Relaxed surfaces of CoCr2Se4 (C2/m)

Miller indices refer to the conventional cell with roughly a = 12.6 Å, b = 3.7 Å, c = 6.4 Å, beta = 118.9°. A slab's termination, or an adsorbate's site, needn't be the most stable one. Unless it was free, the lattice is the bulk crystal's, which may come from another functional.

A (20-1) slab with Cl added as an adsorbate (ClCo8Cr16Se32, net moment 0.4 μB), relaxed in r2SCAN with the first 28 atoms held:
57
Lattice="7.2952 0 0 0 13.2322 0 0 0 23.0421" pbc="T T F"
Se 1.824 6.21 5.865
Se 5.471 6.21 5.865
Se 0 12.826 5.865
Se 3.648 12.826 5.865
Se 1.824 2.816 6.343
Se 5.471 2.816 6.343
Se 0 9.432 6.343
Se 3.648 9.432 6.343
Cr 0 4.539 6.404
Cr 3.648 4.539 6.404
Cr 1.824 11.155 6.404
Cr 5.471 11.155 6.404
Co 1.824 0.515 7.487
Co 5.471 0.515 7.487
Co 0 7.131 7.487
Co 3.648 7.131 7.487
Se 0 4.935 8.774
Se 3.648 4.935 8.774
Se 1.824 11.551 8.774
Se 5.471 11.551 8.774
Cr 1.824 3.209 8.851
Cr 5.471 3.209 8.851
Cr 0 9.825 8.851
Cr 3.648 9.825 8.851
Se 0 1.431 9.139
Se 3.648 1.431 9.139
Se 1.824 8.047 9.139
Se 5.471 8.047 9.139
Se 1.822 3.267 11.397
Se 5.47 3.257 11.406
Se 0 9.881 11.405
Se 3.649 9.882 11.406
Cr -0.001 1.475 11.712
Cr 3.645 1.475 11.711
Cr 1.824 8.097 11.683
Cr 5.472 8.106 11.693
Se 3.652 6.371 11.755
Se 7.292 6.37 11.755
Se 1.823 12.985 11.758
Se 5.469 13.018 11.876
Co 0.014 4.15 13.036
Co 3.632 4.152 13.035
Co 1.824 10.77 13.025
Co 5.462 10.878 13.149
Cr 1.823 0.107 14.125
Cr 3.657 6.753 14.12
Cr 7.287 6.752 14.12
Se 0.04 1.877 14.188
Se 3.604 1.879 14.186
Se 1.824 8.463 14.187
Se 5.472 8.489 14.193
Cr 5.468 0.183 14.403
Se 1.824 5.101 14.661
Se 5.472 5.08 14.658
Se 0.074 11.622 14.674
Se 3.568 11.621 14.682
Cl 5.469 0.417 16.64

A (20-1) slab with H2O added as an adsorbate (Co8Cr16H2OSe32), relaxed in r2SCAN with the first 28 atoms held:
59
Lattice="7.2952 0 0 0 13.2322 0 0 0 23.0421" pbc="T T F"
Se 1.824 6.21 5.865
Se 5.471 6.21 5.865
Se 0 12.826 5.865
Se 3.648 12.826 5.865
Se 1.824 2.816 6.343
Se 5.471 2.816 6.343
Se 0 9.432 6.343
Se 3.648 9.432 6.343
Cr 0 4.539 6.404
Cr 3.648 4.539 6.404
Cr 1.824 11.155 6.404
Cr 5.471 11.155 6.404
Co 1.824 0.515 7.487
Co 5.471 0.515 7.487
Co 0 7.131 7.487
Co 3.648 7.131 7.487
Se 0 4.935 8.774
Se 3.648 4.935 8.774
Se 1.824 11.551 8.774
Se 5.471 11.551 8.774
Cr 1.824 3.209 8.851
Cr 5.471 3.209 8.851
Cr 0 9.825 8.851
Cr 3.648 9.825 8.851
Se 0 1.431 9.139
Se 3.648 1.431 9.139
Se 1.824 8.047 9.139
Se 5.471 8.047 9.139
Se 5.47 3.246 11.404
Se 1.822 3.252 11.396
Se 3.65 9.864 11.4
Se 7.291 9.867 11.405
Cr 3.645 1.466 11.696
Cr 7.294 1.465 11.691
Cr 1.822 8.088 11.684
Cr 5.471 8.09 11.691
Se 3.647 6.361 11.763
Se 7.293 6.362 11.763
Se 1.821 12.97 11.757
Se 5.468 12.993 11.856
Co 0.015 4.169 13.034
Co 3.633 4.165 13.037
Co 1.839 10.762 13.027
Co 5.455 10.802 13.1
Cr 1.826 0.12 14.126
Cr 3.649 6.751 14.134
Cr 7.292 6.752 14.133
Se 0.031 1.875 14.191
Se 3.612 1.873 14.194
Se 1.824 8.468 14.194
Se 5.469 8.476 14.203
Cr 5.46 0.161 14.296
Se 1.822 5.088 14.673
Se 5.471 5.075 14.669
Se 0.031 11.662 14.694
Se 3.607 11.657 14.688
O 5.486 0.425 16.427
H 5.881 1.286 16.62
H 6.108 12.997 16.767

A (20-1) slab with H2O added as an adsorbate (Co8Cr16H2OSe32), relaxed in r2SCAN with the first 28 atoms held:
59
Lattice="7.2952 0 0 0 13.2322 0 0 0 23.0421" pbc="T T F"
Se 1.824 6.21 5.865
Se 5.471 6.21 5.865
Se 0 12.826 5.865
Se 3.648 12.826 5.865
Se 1.824 2.816 6.343
Se 5.471 2.816 6.343
Se 0 9.432 6.343
Se 3.648 9.432 6.343
Cr 0 4.539 6.404
Cr 3.648 4.539 6.404
Cr 1.824 11.155 6.404
Cr 5.471 11.155 6.404
Co 1.824 0.515 7.487
Co 5.471 0.515 7.487
Co 0 7.131 7.487
Co 3.648 7.131 7.487
Se 0 4.935 8.774
Se 3.648 4.935 8.774
Se 1.824 11.551 8.774
Se 5.471 11.551 8.774
Cr 1.824 3.209 8.851
Cr 5.471 3.209 8.851
Cr 0 9.825 8.851
Cr 3.648 9.825 8.851
Se 0 1.431 9.139
Se 3.648 1.431 9.139
Se 1.824 8.047 9.139
Se 5.471 8.047 9.139
Se 1.824 3.248 11.403
Se 5.471 3.248 11.403
Se -0.001 9.865 11.402
Se 3.648 9.865 11.402
Cr 0 1.471 11.69
Cr 3.647 1.471 11.69
Cr 1.824 8.085 11.69
Cr 5.471 8.086 11.692
Se 3.648 6.361 11.771
Se 7.294 6.36 11.771
Se 1.824 12.975 11.772
Se 5.471 12.976 11.775
Co 1.823 10.773 13.05
Co 3.649 4.17 13.057
Co 7.294 4.17 13.057
Co 5.471 10.773 13.052
Cr 1.824 0.144 14.141
Cr 5.471 0.145 14.146
Cr 0.001 6.755 14.142
Cr 3.646 6.755 14.143
Se 0 1.863 14.199
Se 3.647 1.864 14.199
Se 1.824 8.476 14.189
Se 5.472 8.478 14.2
Se 1.824 5.081 14.676
Se 5.472 5.083 14.679
Se 0.001 11.698 14.677
Se 3.647 11.698 14.677
H 1.071 10.323 16.942
H 2.583 10.329 16.954
O 1.826 9.905 17.369
